Relaxed structures from a DFT study of Al on Se's site in free-standing monolayer 2H-MoSe2

They can include metastable forms and reference structures, such as a clean host or a free molecule. Learned potentials proposed many of the starting structures, and made any amorphous part.

A slab (AlMo36Se71, charge -1, net moment 2 μB), relaxed in r2SCAN+rVV10:
108
Lattice="19.822 0 0 -9.911 17.1663 0 0 0 19" pbc="T T F"
Se 0.009 1.908 7.748
Se 3.34 1.895 7.765
Se 6.621 1.905 7.824
Se 9.914 1.906 7.84
Se 13.207 1.904 7.826
Se 16.492 1.89 7.764
Se -1.643 4.772 7.784
Se 1.663 4.82 7.755
Se 4.969 4.776 7.812
Se 8.271 4.769 7.838
Se 11.571 4.768 7.845
Se 14.875 4.765 7.833
Se -3.302 7.626 7.839
Se -0.002 7.644 7.819
Se 3.311 7.648 7.818
Se 6.616 7.636 7.835
Se 9.921 7.631 7.849
Se -1.658 10.494 7.842
Se 1.646 10.498 7.831
Se 4.955 10.493 7.834
Se 8.264 10.492 7.84
Se 11.569 10.491 7.85
Se -3.307 13.349 7.844
Se -0.01 13.35 7.84
Se 3.289 13.345 7.828
Se 6.597 13.34 7.821
Se -6.608 13.353 7.839
Se 9.913 13.352 7.827
Se -8.253 16.214 7.786
Se -4.952 16.208 7.826
Se -1.653 16.208 7.837
Se 1.638 16.207 7.831
Se 4.928 16.196 7.806
Se 8.222 16.185 7.756
Se 13.222 7.628 7.852
Se -4.956 10.489 7.854
Mo 19.76 0.005 9.386
Mo 18.173 2.81 9.39
Mo 1.678 2.898 9.371
Mo 0.024 5.716 9.449
Mo 6.6 17.152 9.439
Mo 3.297 0.021 9.455
Mo 6.606 0.001 9.485
Mo 14.88 2.843 9.469
Mo 4.955 2.861 9.457
Mo 8.261 2.86 9.493
Mo 11.568 2.856 9.496
Mo -3.281 5.705 9.476
Mo 3.303 5.729 9.454
Mo 6.612 5.725 9.484
Mo 9.918 5.721 9.502
Mo 13.226 5.715 9.5
Mo -4.947 8.577 9.507
Mo -1.649 8.581 9.491
Mo 1.653 8.587 9.479
Mo 4.957 8.587 9.488
Mo 8.263 8.586 9.499
Mo 11.57 8.584 9.508
Mo -3.304 11.445 9.506
Mo -0.003 11.444 9.497
Mo 3.299 11.444 9.49
Mo 6.605 11.446 9.49
Mo -6.608 11.452 9.506
Mo 9.911 11.451 9.496
Mo -8.265 14.327 9.473
Mo -4.959 14.31 9.494
Mo -1.656 14.305 9.499
Mo 1.645 14.302 9.491
Mo 4.945 14.299 9.475
Mo 8.248 14.315 9.463
Mo -0.004 17.163 9.495
Mo 3.296 17.159 9.479
Se 3.251 1.929 11.101
Se 6.588 1.911 11.136
Se 13.235 1.898 11.138
Se 16.577 1.877 11.105
Se -1.597 4.688 11.097
Se 1.643 4.733 11.103
Se 14.896 4.745 11.136
Se 4.943 4.765 11.118
Se 8.256 4.767 11.149
Se -3.284 7.602 11.148
Se 0.008 7.607 11.127
Se 3.299 7.618 11.132
Se 6.604 7.628 11.147
Se 1.651 10.484 11.147
Se 4.953 10.492 11.146
Se -6.624 13.38 11.149
Se 3.303 13.352 11.144
Se 6.608 13.366 11.133
Se 9.903 13.38 11.131
Se -4.979 16.232 11.131
Se 1.652 16.211 11.146
Se 4.961 16.213 11.119
Se -8.315 16.29 11.098
Se 8.257 16.257 11.108
Se 9.912 1.905 11.151
Se 11.573 4.761 11.156
Se 9.913 7.629 11.159
Se 13.225 7.621 11.162
Se -4.954 10.491 11.162
Se -1.65 10.483 11.156
Se 8.258 10.5 11.152
Se 11.56 10.5 11.16
Se -3.311 13.358 11.157
Se -0.002 13.351 11.153
Se -1.661 16.217 11.151
Al 0.102 1.922 11.252

A slab (AlMo36Se71, charge -1, net moment 2 μB), relaxed in HSE06:
108
Lattice="19.6876 0 0 -9.8438 17.05 0 0 0 19" pbc="T T F"
Se 0.008 1.896 7.754
Se 3.32 1.882 7.767
Se 6.575 1.893 7.822
Se 9.846 1.893 7.833
Se 13.119 1.891 7.822
Se 16.379 1.876 7.762
Se -1.631 4.742 7.782
Se 4.934 4.743 7.814
Se 8.213 4.737 7.832
Se 11.492 4.735 7.836
Se 14.776 4.732 7.829
Se 1.652 4.788 7.759
Se -3.278 7.574 7.832
Se 0 7.588 7.82
Se 3.288 7.595 7.818
Se 6.569 7.584 7.831
Se 9.852 7.58 7.839
Se 13.132 7.577 7.841
Se -4.923 10.419 7.844
Se -1.646 10.421 7.835
Se 1.636 10.424 7.828
Se 4.921 10.422 7.83
Se 8.207 10.422 7.834
Se 11.489 10.422 7.84
Se -6.565 13.264 7.833
Se -3.285 13.26 7.837
Se -0.009 13.259 7.833
Se 3.268 13.254 7.824
Se 6.553 13.252 7.819
Se 9.845 13.264 7.826
Se -8.196 16.105 7.787
Se -4.921 16.102 7.826
Se -1.643 16.099 7.831
Se 1.628 16.097 7.826
Se 4.895 16.087 7.805
Se 8.167 16.076 7.758
Mo 19.628 0.002 9.381
Mo 18.042 2.795 9.38
Mo 1.673 2.879 9.369
Mo 0.023 5.676 9.445
Mo 6.553 17.035 9.434
Mo 3.274 0.022 9.451
Mo 6.562 0.002 9.475
Mo 4.924 2.841 9.452
Mo 8.206 2.841 9.48
Mo 11.49 2.838 9.481
Mo 14.777 2.824 9.459
Mo -3.26 5.668 9.466
Mo 3.282 5.691 9.45
Mo 6.569 5.687 9.474
Mo 9.851 5.682 9.485
Mo 13.136 5.677 9.484
Mo -4.914 8.52 9.49
Mo -1.638 8.523 9.479
Mo 1.643 8.529 9.472
Mo 4.924 8.529 9.478
Mo 8.207 8.528 9.484
Mo 11.491 8.526 9.49
Mo -6.563 11.374 9.49
Mo -3.282 11.368 9.489
Mo -0.003 11.366 9.483
Mo 3.276 11.366 9.479
Mo 6.561 11.369 9.479
Mo 9.844 11.373 9.482
Mo -8.209 14.228 9.465
Mo -4.926 14.212 9.482
Mo -1.645 14.209 9.485
Mo 1.634 14.206 9.479
Mo 4.911 14.202 9.466
Mo 8.192 14.217 9.456
Mo -0.004 17.047 9.481
Mo 3.273 17.044 9.468
Se 3.236 1.915 11.092
Se 6.548 1.899 11.121
Se 9.845 1.893 11.13
Se 13.143 1.886 11.119
Se 16.461 1.865 11.091
Se -1.591 4.66 11.085
Se 1.634 4.703 11.094
Se 4.913 4.734 11.105
Se 8.203 4.736 11.129
Se 11.495 4.73 11.133
Se 14.792 4.715 11.116
Se -3.264 7.554 11.128
Se 0.006 7.558 11.111
Se 3.278 7.569 11.118
Se 6.562 7.577 11.128
Se 9.847 7.578 11.135
Se 13.134 7.57 11.137
Se -4.921 10.419 11.138
Se -1.64 10.413 11.134
Se 1.639 10.415 11.129
Se 4.92 10.422 11.128
Se 8.203 10.427 11.131
Se 11.483 10.427 11.136
Se -6.577 13.285 11.129
Se -3.288 13.266 11.136
Se -0.003 13.261 11.132
Se 3.279 13.262 11.126
Se 6.562 13.275 11.118
Se 9.837 13.286 11.115
Se -4.943 16.121 11.114
Se -1.648 16.106 11.131
Se 1.64 16.101 11.127
Se 4.925 16.102 11.104
Se 8.2 16.146 11.096
Se -8.256 16.174 11.088
Al 0.106 1.913 11.246

A slab (AlMo36Se71, charge -2, net moment 1 μB), relaxed in r2SCAN+rVV10:
108
Lattice="19.822 0 0 -9.911 17.1663 0 0 0 19" pbc="T T F"
Se 0.001 1.906 7.812
Se 3.338 1.883 7.806
Se 16.489 1.884 7.809
Se -1.648 4.808 7.808
Se 1.646 4.807 7.808
Se 0 7.653 7.848
Se -8.223 16.197 7.809
Se -4.936 16.201 7.849
Se 4.936 16.2 7.848
Se 8.221 16.195 7.806
Se 6.619 1.9 7.86
Se 9.912 1.903 7.874
Se 13.206 1.901 7.859
Se 4.954 4.767 7.856
Se 8.26 4.765 7.874
Se 11.563 4.766 7.874
Se 14.868 4.767 7.856
Se -3.304 7.641 7.86
Se 3.303 7.64 7.859
Se 6.605 7.63 7.873
Se 9.911 7.629 7.879
Se 13.217 7.631 7.874
Se -4.952 10.492 7.874
Se -1.651 10.5 7.868
Se 1.651 10.5 7.868
Se 4.952 10.491 7.873
Se 8.257 10.491 7.873
Se 11.566 10.492 7.874
Se -6.597 13.346 7.86
Se -3.295 13.348 7.869
Se 3.295 13.347 7.868
Se 6.597 13.345 7.859
Se 0 13.351 7.872
Se 9.912 13.354 7.856
Se -1.644 16.206 7.868
Se 1.644 16.206 7.868
Mo 1.679 2.871 9.422
Mo 18.151 2.876 9.424
Mo 9.907 17.137 9.423
Mo 4.953 2.848 9.497
Mo 14.871 2.848 9.497
Mo 8.259 2.855 9.527
Mo 11.565 2.855 9.527
Mo -3.292 5.725 9.497
Mo -0.002 5.738 9.487
Mo 3.291 5.724 9.497
Mo 6.602 5.718 9.522
Mo 9.911 5.719 9.532
Mo 13.22 5.719 9.522
Mo -4.95 8.584 9.528
Mo -1.649 8.592 9.517
Mo 1.649 8.592 9.517
Mo 4.95 8.584 9.526
Mo 8.257 8.584 9.531
Mo 11.565 8.584 9.532
Mo -6.603 11.448 9.528
Mo -3.299 11.446 9.529
Mo 0 11.447 9.529
Mo 3.3 11.446 9.528
Mo 6.603 11.447 9.527
Mo 9.911 11.45 9.522
Mo -8.249 14.314 9.497
Mo -4.946 14.303 9.518
Mo -1.648 14.303 9.529
Mo 1.649 14.303 9.528
Mo 4.946 14.302 9.516
Mo 8.25 14.313 9.497
Mo -6.594 17.16 9.487
Mo -3.297 17.159 9.517
Mo 0 17.161 9.529
Mo 3.297 17.159 9.516
Mo 6.595 17.157 9.486
Se 3.248 1.903 11.139
Se 16.577 1.903 11.136
Se -1.62 4.722 11.139
Se 1.619 4.72 11.136
Se -8.286 16.266 11.136
Se 8.283 16.262 11.138
Al 0.005 1.904 11.194
Se 6.589 1.902 11.172
Se 9.912 1.904 11.184
Se 13.235 1.902 11.172
Se 4.931 4.754 11.156
Se 8.251 4.764 11.182
Se 11.571 4.764 11.182
Se 14.891 4.754 11.157
Se -3.29 7.615 11.172
Se 0 7.62 11.163
Se 3.29 7.614 11.171
Se 6.599 7.624 11.182
Se 9.911 7.629 11.187
Se 13.222 7.624 11.183
Se -4.953 10.492 11.185
Se -1.65 10.488 11.184
Se 1.651 10.488 11.183
Se 4.953 10.491 11.184
Se 8.259 10.499 11.182
Se 11.562 10.5 11.183
Se -6.613 13.371 11.173
Se -3.304 13.354 11.184
Se 0.001 13.351 11.187
Se 3.305 13.354 11.183
Se 6.612 13.369 11.171
Se 9.911 13.38 11.157
Se -4.964 16.217 11.164
Se -1.654 16.212 11.184
Se 1.655 16.212 11.183
Se 4.964 16.217 11.163

A slab (AlMo36Se71, charge -2, net moment 3 μB), relaxed in r2SCAN+rVV10:
108
Lattice="19.822 0 0 -9.911 17.1663 0 0 0 19" pbc="T T F"
Se 0.003 1.916 7.753
Se 3.354 1.889 7.756
Se 6.625 1.903 7.817
Se 9.913 1.905 7.829
Se 13.198 1.904 7.815
Se 16.472 1.888 7.754
Se -1.649 4.775 7.783
Se 1.656 4.789 7.777
Se 4.964 4.773 7.815
Se 8.265 4.771 7.833
Se 11.564 4.771 7.835
Se 14.866 4.769 7.822
Se -3.303 7.625 7.835
Se 0 7.626 7.827
Se 3.307 7.633 7.828
Se 6.611 7.636 7.839
Se 9.915 7.637 7.844
Se 13.216 7.635 7.842
Se -4.958 10.49 7.848
Se -1.654 10.484 7.84
Se 1.65 10.485 7.837
Se 4.958 10.491 7.841
Se 8.262 10.499 7.845
Se 11.564 10.498 7.847
Se -3.303 13.341 7.836
Se -0.002 13.341 7.836
Se 3.297 13.341 7.831
Se 6.606 13.349 7.828
Se -6.61 13.356 7.836
Se 9.912 13.365 7.834
Se -8.249 16.217 7.781
Se -4.94 16.202 7.815
Se -1.647 16.203 7.827
Se 1.643 16.202 7.825
Se 4.935 16.198 7.809
Se 8.239 16.207 7.772
Mo -0.02 0.036 9.394
Mo 3.315 0.021 9.446
Mo 16.504 0.012 9.441
Mo 1.698 2.838 9.38
Mo 18.133 2.813 9.385
Mo 14.866 2.845 9.457
Mo 4.96 2.854 9.455
Mo 8.263 2.857 9.482
Mo 11.563 2.857 9.483
Mo -3.29 5.704 9.468
Mo 0.006 5.7 9.457
Mo 3.301 5.713 9.461
Mo 6.608 5.721 9.482
Mo 9.913 5.724 9.492
Mo 13.22 5.721 9.487
Mo -4.951 8.576 9.497
Mo -1.648 8.573 9.488
Mo 1.652 8.573 9.485
Mo 4.953 8.581 9.492
Mo 8.261 8.588 9.497
Mo 11.566 8.588 9.5
Mo -3.302 11.441 9.497
Mo -0.002 11.436 9.493
Mo 3.302 11.44 9.492
Mo -6.609 11.455 9.499
Mo 6.608 11.453 9.494
Mo 9.913 11.461 9.496
Mo -8.261 14.337 9.474
Mo -4.952 14.307 9.484
Mo -1.653 14.299 9.488
Mo 1.65 14.299 9.486
Mo 4.952 14.301 9.478
Mo 8.253 14.331 9.47
Mo -3.298 17.164 9.474
Mo 0 17.163 9.483
Mo 3.294 17.164 9.471
Se 3.276 1.907 11.107
Se 6.598 1.905 11.126
Se 9.913 1.904 11.138
Se 13.225 1.902 11.127
Se 16.549 1.891 11.108
Se -1.624 4.685 11.1
Se 1.638 4.699 11.099
Se 14.882 4.748 11.122
Se 4.947 4.756 11.119
Se 8.256 4.764 11.139
Se 11.569 4.762 11.141
Se -3.291 7.6 11.139
Se 0.003 7.596 11.128
Se 3.296 7.606 11.135
Se 6.605 7.624 11.144
Se 9.913 7.631 11.15
Se 13.219 7.623 11.149
Se -1.651 10.478 11.148
Se 1.651 10.477 11.144
Se 4.956 10.491 11.146
Se 8.26 10.503 11.149
Se 0 13.348 11.143
Se -6.618 13.381 11.14
Se -3.306 13.353 11.145
Se 3.304 13.352 11.141
Se 6.613 13.374 11.137
Se 9.908 13.39 11.132
Se -4.964 16.226 11.12
Se -1.655 16.212 11.137
Se 1.653 16.21 11.135
Se 4.96 16.22 11.115
Se -8.289 16.298 11.099
Se 8.27 16.288 11.102
Al 0.028 2.007 11.247
Se -4.955 10.49 11.15
Se 11.562 10.502 11.152

A slab (AlMo36Se71, charge +2, net moment 1 μB), relaxed in HSE06:
108
Lattice="19.6876 0 0 -9.8438 17.05 0 0 0 19" pbc="T T F"
Se 0 1.892 7.52
Se 3.276 1.912 7.595
Se 16.413 1.913 7.596
Se -1.657 4.732 7.611
Se 1.657 4.734 7.611
Se -8.238 16.094 7.602
Se -4.932 16.102 7.645
Se 4.933 16.102 7.644
Se 8.238 16.094 7.602
Se 6.561 1.901 7.652
Se 9.844 1.898 7.662
Se 13.127 1.901 7.651
Se 4.926 4.741 7.659
Se 8.205 4.739 7.664
Se 11.483 4.739 7.664
Se 14.762 4.741 7.659
Se -3.292 7.567 7.666
Se 0 7.566 7.665
Se 3.293 7.568 7.665
Se 6.568 7.578 7.667
Se 9.844 7.578 7.67
Se 13.12 7.578 7.667
Se -4.929 10.414 7.668
Se -1.645 10.41 7.662
Se 1.645 10.41 7.662
Se 4.929 10.414 7.668
Se 8.206 10.415 7.667
Se 11.482 10.415 7.667
Se -6.573 13.256 7.655
Se -3.287 13.256 7.657
Se 0 13.255 7.66
Se 3.287 13.256 7.656
Se 6.573 13.256 7.655
Se 9.844 13.253 7.656
Se -1.643 16.103 7.654
Se 1.643 16.103 7.654
Mo 0 0.059 9.221
Mo -1.574 2.819 9.202
Mo 1.576 2.819 9.2
Mo 3.226 0.025 9.26
Mo 6.55 0.006 9.298
Mo 9.844 0 9.307
Mo 13.138 0.006 9.298
Mo 16.461 0.026 9.26
Mo 4.895 2.839 9.293
Mo 8.196 2.844 9.313
Mo 11.492 2.843 9.313
Mo 14.793 2.839 9.293
Mo -0.001 5.626 9.287
Mo 3.274 5.66 9.309
Mo 6.564 5.682 9.318
Mo 9.844 5.682 9.32
Mo 13.124 5.682 9.318
Mo 16.414 5.659 9.309
Mo -1.646 8.508 9.313
Mo 1.646 8.508 9.313
Mo 4.926 8.517 9.321
Mo 8.204 8.524 9.323
Mo 11.484 8.524 9.323
Mo 14.762 8.517 9.321
Mo -3.285 11.362 9.313
Mo 0 11.356 9.311
Mo 3.285 11.362 9.313
Mo 6.571 11.369 9.317
Mo 9.844 11.368 9.318
Mo 13.117 11.369 9.317
Mo -4.937 14.21 9.301
Mo -1.647 14.208 9.306
Mo 1.647 14.208 9.306
Mo 4.937 14.21 9.301
Mo 8.216 14.226 9.3
Mo 11.471 14.226 9.3
Se 3.197 1.889 10.91
Se 16.49 1.889 10.91
Se 0 7.546 10.947
Se -4.964 16.122 10.928
Se 4.964 16.122 10.928
Se -8.248 16.169 10.915
Se 8.248 16.168 10.914
Se 6.54 1.892 10.953
Se 9.844 1.892 10.96
Se 13.148 1.892 10.953
Se -1.607 4.691 10.968
Se 1.607 4.694 10.967
Se 4.925 4.722 10.959
Se 8.203 4.731 10.971
Se 11.485 4.731 10.971
Se 14.763 4.722 10.959
Se -3.282 7.563 10.965
Se 3.282 7.563 10.965
Se 6.565 7.574 10.975
Se 9.844 7.576 10.975
Se 13.123 7.574 10.975
Se -4.926 10.421 10.968
Se -1.642 10.411 10.963
Se 1.642 10.411 10.962
Se 4.926 10.421 10.967
Se 8.205 10.422 10.973
Se 11.483 10.422 10.973
Se -6.575 13.277 10.958
Se -3.291 13.267 10.957
Se 0 13.261 10.955
Se 3.291 13.267 10.957
Se 6.575 13.277 10.958
Se 9.844 13.271 10.96
Se -1.651 16.106 10.953
Se 1.652 16.106 10.953
Al 0.01 2.646 11.48

A slab (AlMo36Se71, charge +1, net moment 2 μB), relaxed in HSE06:
108
Lattice="19.6876 0 0 -9.8438 17.05 0 0 0 19" pbc="T T F"
Se 0 1.9 7.631
Se 3.318 1.882 7.658
Se 6.577 1.887 7.732
Se 9.844 1.889 7.746
Se 13.11 1.887 7.732
Se 16.37 1.882 7.658
Se 4.929 4.74 7.743
Se 14.759 4.74 7.743
Se -1.65 4.756 7.684
Se 1.651 4.756 7.683
Se -8.244 16.106 7.73
Se -4.924 16.087 7.739
Se -1.639 16.089 7.745
Se 1.639 16.089 7.745
Se 4.924 16.087 7.739
Se 8.244 16.106 7.73
Se 8.207 4.738 7.752
Se 11.481 4.738 7.752
Se -3.291 7.567 7.762
Se 0 7.569 7.759
Se 3.291 7.568 7.762
Se 6.568 7.581 7.765
Se 9.844 7.582 7.769
Se 13.12 7.581 7.765
Se -4.931 10.414 7.773
Se -1.645 10.406 7.764
Se 1.645 10.407 7.764
Se 4.931 10.414 7.773
Se 8.208 10.421 7.775
Se 11.48 10.421 7.775
Se -3.286 13.247 7.759
Se 0 13.244 7.759
Se 3.287 13.247 7.759
Se -6.579 13.259 7.766
Se 6.579 13.259 7.766
Se 9.844 13.262 7.771
Mo 1.656 2.813 9.261
Mo 18.032 2.812 9.261
Mo 3.252 0.014 9.359
Mo 16.436 0.015 9.358
Mo 0 0.099 9.355
Mo 4.917 2.828 9.368
Mo 8.202 2.837 9.396
Mo 11.486 2.837 9.396
Mo 14.771 2.828 9.368
Mo 0 5.636 9.373
Mo 3.272 5.653 9.39
Mo 6.565 5.678 9.405
Mo 9.844 5.68 9.41
Mo 13.123 5.678 9.405
Mo 16.415 5.653 9.39
Mo -1.644 8.504 9.41
Mo 1.644 8.504 9.41
Mo 4.925 8.514 9.42
Mo 8.204 8.524 9.423
Mo 11.484 8.524 9.423
Mo 14.763 8.514 9.42
Mo -3.284 11.357 9.417
Mo 0 11.35 9.413
Mo 3.284 11.357 9.417
Mo 6.57 11.37 9.424
Mo 9.844 11.372 9.429
Mo 13.118 11.37 9.424
Mo -8.217 14.231 9.415
Mo -4.93 14.205 9.404
Mo -1.644 14.2 9.404
Mo 1.644 14.2 9.404
Mo 4.93 14.205 9.404
Mo 8.217 14.231 9.415
Mo -3.285 17.047 9.386
Mo 0 17.042 9.395
Mo 3.285 17.047 9.386
Se 3.237 1.888 10.999
Se 6.549 1.889 11.036
Se 9.844 1.886 11.046
Se 13.138 1.889 11.036
Se 16.45 1.888 10.999
Se -1.605 4.653 11.039
Se 1.606 4.654 11.039
Se 4.921 4.711 11.036
Se 14.767 4.711 11.036
Se 0 7.535 11.041
Se -4.946 16.118 11.026
Se -1.647 16.101 11.045
Se 1.647 16.101 11.045
Se 4.946 16.118 11.026
Se -8.231 16.181 11.027
Se 8.231 16.181 11.027
Se 8.202 4.724 11.055
Se 11.485 4.724 11.055
Se -3.278 7.544 11.056
Se 3.278 7.544 11.056
Se 6.563 7.565 11.069
Se 9.844 7.569 11.07
Se 13.125 7.565 11.069
Se -4.924 10.414 11.069
Se -1.641 10.402 11.064
Se 1.641 10.402 11.064
Se 4.924 10.414 11.07
Se 8.204 10.419 11.078
Se 11.484 10.419 11.078
Se -6.57 13.279 11.065
Se -3.286 13.261 11.058
Se 0 13.255 11.055
Se 3.286 13.261 11.058
Se 6.57 13.279 11.065
Se 9.844 13.277 11.074
Al 0 2.435 11.369

A slab (AlMo36Se71, charge +1, net moment 2 μB), relaxed in HSE06:
108
Lattice="19.6876 0 0 -9.8438 17.05 0 0 0 19" pbc="T T F"
Se 0.001 1.91 7.63
Se 3.318 1.89 7.654
Se 6.579 1.895 7.731
Se 9.844 1.896 7.746
Se 13.11 1.895 7.731
Se 16.37 1.89 7.654
Se 4.93 4.749 7.741
Se 14.758 4.749 7.741
Se -1.651 4.765 7.682
Se 1.652 4.766 7.681
Se -8.244 16.115 7.727
Se -4.924 16.094 7.736
Se -1.639 16.095 7.744
Se 1.639 16.095 7.744
Se 4.924 16.094 7.736
Se 8.244 16.115 7.727
Se 8.208 4.746 7.753
Se 11.48 4.746 7.753
Se -3.292 7.576 7.76
Se 0 7.576 7.757
Se 3.292 7.576 7.76
Se 6.569 7.589 7.765
Se 9.844 7.59 7.77
Se 13.12 7.589 7.765
Se -4.931 10.422 7.772
Se -1.645 10.414 7.764
Se 1.645 10.414 7.764
Se 4.932 10.422 7.772
Se 8.208 10.429 7.775
Se 11.48 10.429 7.775
Se -6.579 13.267 7.765
Se -3.286 13.254 7.758
Se 0 13.251 7.758
Se 3.286 13.254 7.758
Se 6.58 13.267 7.765
Se 9.844 13.27 7.769
Mo 1.658 2.822 9.258
Mo 18.03 2.821 9.259
Mo 3.252 0.023 9.355
Mo 6.56 0.005 9.385
Mo 9.844 -0.001 9.395
Mo 13.128 0.005 9.385
Mo 16.435 0.022 9.355
Mo 0 0.107 9.352
Mo 4.917 2.836 9.365
Mo 8.202 2.844 9.396
Mo 11.486 2.844 9.396
Mo 14.771 2.836 9.365
Mo 0 5.644 9.371
Mo 3.273 5.661 9.388
Mo 6.565 5.686 9.405
Mo 9.844 5.688 9.411
Mo 13.123 5.686 9.405
Mo 16.415 5.661 9.388
Mo -1.644 8.511 9.409
Mo 1.644 8.511 9.409
Mo 4.925 8.522 9.419
Mo 8.205 8.532 9.424
Mo 11.484 8.531 9.424
Mo 14.763 8.522 9.419
Mo -6.57 11.378 9.423
Mo -3.284 11.364 9.416
Mo 0 11.358 9.412
Mo 3.284 11.364 9.416
Mo 6.57 11.378 9.423
Mo 9.844 11.381 9.428
Mo -8.217 14.24 9.413
Mo -4.93 14.213 9.402
Mo -1.644 14.207 9.403
Mo 1.644 14.207 9.403
Mo 4.93 14.213 9.402
Mo 8.218 14.24 9.413
Se 3.239 1.897 10.996
Se 6.549 1.896 11.034
Se 9.844 1.894 11.045
Se 13.139 1.896 11.034
Se 16.449 1.896 10.996
Se -1.606 4.661 11.036
Se 1.607 4.662 11.037
Se 4.92 4.718 11.035
Se 14.768 4.718 11.035
Se 0 7.542 11.041
Se -4.946 16.125 11.024
Se -1.647 16.109 11.044
Se 1.647 16.109 11.044
Se 4.946 16.125 11.024
Se -8.231 16.191 11.024
Se 8.231 16.191 11.024
Se 8.203 4.732 11.056
Se 11.486 4.732 11.056
Se -3.278 7.551 11.055
Se 3.278 7.551 11.055
Se 6.563 7.572 11.069
Se 9.844 7.577 11.071
Se 13.125 7.572 11.069
Se -4.924 10.422 11.069
Se -1.641 10.408 11.063
Se 1.641 10.408 11.063
Se 4.924 10.422 11.069
Se 8.204 10.428 11.078
Se 11.484 10.428 11.078
Se -6.57 13.287 11.063
Se -3.286 13.269 11.057
Se 0 13.262 11.055
Se 3.286 13.269 11.057
Se 6.571 13.287 11.063
Se 9.844 13.287 11.072
Al 0.003 2.438 11.37

A slab (AlMo36Se71, net moment 1 μB), relaxed in HSE06:
108
Lattice="19.6876 0 0 -9.8438 17.05 0 0 0 19" pbc="T T F"
Se 3.34 1.88 7.818
Se 16.359 1.876 7.811
Se -1.644 4.749 7.844
Se 1.658 4.797 7.815
Se -8.194 16.092 7.846
Se 8.162 16.067 7.81
Se 0.007 1.897 7.899
Se 6.584 1.893 7.867
Se 9.847 1.893 7.877
Se 13.11 1.892 7.868
Se 4.938 4.745 7.867
Se 8.216 4.739 7.874
Se 11.49 4.738 7.88
Se 14.769 4.736 7.884
Se -3.284 7.577 7.884
Se -0.003 7.58 7.881
Se 3.291 7.598 7.865
Se 6.572 7.586 7.874
Se 9.853 7.581 7.884
Se 13.129 7.579 7.888
Se -4.924 10.418 7.894
Se -1.647 10.417 7.885
Se 1.635 10.421 7.875
Se 4.922 10.422 7.875
Se 8.208 10.421 7.879
Se 11.489 10.421 7.888
Se 6.553 13.247 7.866
Se -6.564 13.258 7.884
Se -3.287 13.257 7.886
Se -0.009 13.256 7.88
Se 3.269 13.253 7.869
Se 9.846 13.261 7.883
Se -4.924 16.1 7.883
Se -1.643 16.097 7.876
Se 1.628 16.096 7.87
Se 4.9 16.09 7.862
Mo 3.274 0.025 9.512
Mo 6.567 0.003 9.524
Mo 4.941 2.839 9.507
Mo 8.21 2.843 9.525
Mo 11.485 2.841 9.527
Mo 14.761 2.822 9.515
Mo 17.964 2.823 9.457
Mo 1.748 2.908 9.45
Mo -3.269 5.679 9.526
Mo 0.021 5.667 9.51
Mo 3.289 5.702 9.505
Mo 6.575 5.69 9.52
Mo 9.85 5.684 9.53
Mo 13.127 5.681 9.534
Mo -4.919 8.521 9.542
Mo -1.644 8.522 9.533
Mo 1.646 8.528 9.523
Mo 4.928 8.53 9.524
Mo 8.208 8.529 9.53
Mo 11.489 8.527 9.538
Mo -6.564 11.37 9.542
Mo -3.282 11.366 9.54
Mo -0.003 11.363 9.531
Mo 3.276 11.365 9.525
Mo 6.562 11.366 9.526
Mo 9.843 11.367 9.533
Mo -8.201 14.219 9.526
Mo -4.927 14.207 9.534
Mo -1.646 14.208 9.532
Mo 1.635 14.205 9.524
Mo 4.912 14.197 9.516
Mo 8.184 14.21 9.514
Mo -0.004 17.046 9.526
Mo 3.267 17.047 9.516
Mo 6.558 17.044 9.493
Mo 9.782 16.982 9.459
Al 0.101 1.941 11.007
Se 3.291 1.91 11.168
Se 6.567 1.898 11.173
Se 9.845 1.892 11.176
Se 13.123 1.886 11.172
Se 16.408 1.863 11.166
Se -1.615 4.69 11.158
Se 1.659 4.742 11.168
Se 4.929 4.741 11.155
Se 8.207 4.738 11.176
Se 11.488 4.732 11.182
Se 14.774 4.722 11.169
Se -3.274 7.565 11.187
Se 0.007 7.563 11.165
Se 3.287 7.581 11.171
Se 6.566 7.58 11.176
Se 9.845 7.578 11.182
Se 13.128 7.572 11.189
Se -4.922 10.419 11.19
Se -1.639 10.415 11.186
Se 1.64 10.416 11.178
Se 4.921 10.421 11.175
Se 8.202 10.422 11.181
Se 11.481 10.423 11.188
Se -6.57 13.272 11.188
Se -3.285 13.264 11.186
Se -0.002 13.26 11.178
Se 3.277 13.259 11.174
Se 6.554 13.262 11.171
Se 9.835 13.272 11.169
Se -8.233 16.144 11.16
Se -4.933 16.116 11.166
Se -1.644 16.104 11.179
Se 1.637 16.099 11.174
Se 4.918 16.099 11.152
Se 8.175 16.113 11.167
